Relaxed point defects in CdSnPSb (I212121)

Each is one defect in a periodic cell, named by the atoms that it adds and removes. Nearby atoms may have rearranged, and its site needn't be the most stable one. Unless it was free, the lattice is the bulk crystal's, which may come from another functional.

Sn in place of one P atom (Cd32P31Sb32Sn33, charge -1), relaxed in r2SCAN+rVV10:
128
Lattice="0 -12.2522 -12.2947 0 12.2522 -12.2947 12.5301 -12.2522 0" pbc="T T T"
Sn 3.165 -1.617 -22.981
Cd 12.342 -10.562 -22.89
Sn 9.367 -7.613 -22.944
Cd 6.285 -4.619 -22.799
P 10.806 -9.111 -21.488
P 7.916 -6.106 -21.496
P 4.643 -3.118 -21.535
Sn 1.44 -0.019 -21.519
Cd 6.252 -7.647 -20.236
Cd 12.322 -13.938 -20.13
Sn 9.399 -10.713 -20.066
Sn 3.143 -4.589 -20.083
Sb 1.571 -2.954 -18.455
Sb 4.69 -0.022 -18.454
Sb 10.91 -12.321 -18.372
Sb 7.819 -9.09 -18.443
Sb 4.686 -6.214 -18.431
Sb 10.959 -6.204 -18.447
Sb 7.818 -2.947 -18.441
Sb 1.595 3.215 -18.401
Sn 6.264 -10.718 -16.804
Sn 0.044 -4.584 -16.807
Sn 6.265 -4.592 -16.815
Sn 12.526 -4.597 -16.806
Sn 0.026 1.547 -16.825
Sn 6.278 1.515 -16.807
Cd 3.151 -1.5 -16.674
Cd 9.372 -13.792 -16.601
Cd 3.137 -7.665 -16.626
Cd 9.4 -7.657 -16.643
Cd 9.403 -1.538 -16.632
Cd 3.149 4.609 -16.6
P 11.079 -15.315 -15.378
P 7.726 -12.238 -15.361
P 4.799 -9.197 -15.354
P 11.071 -9.191 -15.376
P 1.472 -6.128 -15.37
P 7.73 -6.124 -15.369
P 4.797 -3.05 -15.387
P 11.074 -3.062 -15.36
P 1.468 0.002 -15.373
P 7.735 -0.004 -15.366
P 4.82 3.059 -15.366
P 1.449 6.121 -15.37
Cd 9.416 -16.851 -14.101
Cd 3.153 -10.749 -14.064
Cd 9.402 -10.712 -14.1
Cd 3.133 -4.584 -14.117
Cd 9.398 -4.593 -14.093
Cd 3.135 1.535 -14.104
Sn 6.287 -13.784 -13.931
Sn 0.041 -7.667 -13.926
Sn 6.267 -7.657 -13.922
Sn 12.525 -7.658 -13.928
Sn 0.003 -1.528 -13.93
Sn 6.269 -1.535 -13.934
Sb 10.977 -18.303 -12.304
Sb 7.845 -15.418 -12.303
Sb 4.712 -12.221 -12.298
Sb 10.96 -12.16 -12.295
Sb 1.574 -9.291 -12.288
Sb 7.823 -9.293 -12.296
Sb 4.685 -6.028 -12.31
Sb 10.96 -6.039 -12.289
Sb 1.569 -3.152 -12.299
Sb 7.822 -3.157 -12.293
Sb 4.703 0.095 -12.3
Sb 10.926 0.071 -12.344
Sb 1.568 2.973 -12.297
Sb 7.854 2.978 -12.287
Sb 4.703 6.214 -12.307
Sb 1.599 9.036 -12.335
Sn 9.387 -13.784 -10.664
Sn 3.145 -7.663 -10.656
Sn 9.392 -7.675 -10.67
Sn 3.138 -1.533 -10.668
Sn 9.4 -1.543 -10.665
Sn 3.138 4.591 -10.666
Cd 12.525 -16.846 -10.498
Cd 6.234 -10.729 -10.497
Cd 6.257 -4.603 -10.501
Cd 0.002 1.529 -10.494
Cd 6.279 1.528 -10.497
Cd 0.024 7.651 -10.502
P 10.86 -15.31 -9.221
P 7.92 -12.253 -9.221
P 10.86 -9.195 -9.218
P 4.644 -9.136 -9.204
P 7.914 -6.151 -9.241
P 1.674 -6.116 -9.228
P 4.604 -3.059 -9.217
P 10.801 -3.149 -9.241
P 1.674 -0.001 -9.222
P 7.945 -0.001 -9.22
P 4.604 3.059 -9.223
P 1.674 6.112 -9.212
Cd 6.224 -13.771 -7.944
Cd 0.019 -7.651 -7.935
Cd 12.521 -7.659 -7.941
Cd 6.284 -7.639 -7.931
Cd -0.001 -1.529 -7.946
Cd 6.276 -1.528 -7.945
Sn 9.388 -16.828 -7.769
Sn 9.389 -10.724 -7.776
Sn 3.149 -10.634 -7.774
Sn 9.363 -4.65 -7.786
Sn 3.14 -4.595 -7.775
Sn 3.139 1.53 -7.774
Sb 7.846 -2.979 -6.153
Sb 10.962 -12.342 -6.145
Sb 7.84 -9.093 -6.135
Sb 4.703 -6.214 -6.135
Sb 10.979 -6.2 -6.131
Sb 1.567 -2.971 -6.145
Sb 4.704 -0.093 -6.143
Sb 1.567 3.153 -6.143
Sn 6.275 -4.593 -4.518
Sn 0.004 1.522 -4.508
Cd 9.42 -7.662 -4.338
Cd 3.137 -1.536 -4.338
P 11.082 -9.195 -3.059
P 7.739 -6.129 -3.073
P 4.817 -3.064 -3.076
P 1.473 -0.003 -3.064
Cd 9.387 -10.721 -1.824
Cd 3.143 -4.616 -1.843
Sn 6.28 -7.668 -1.627
Sn 0.03 -1.551 -1.614
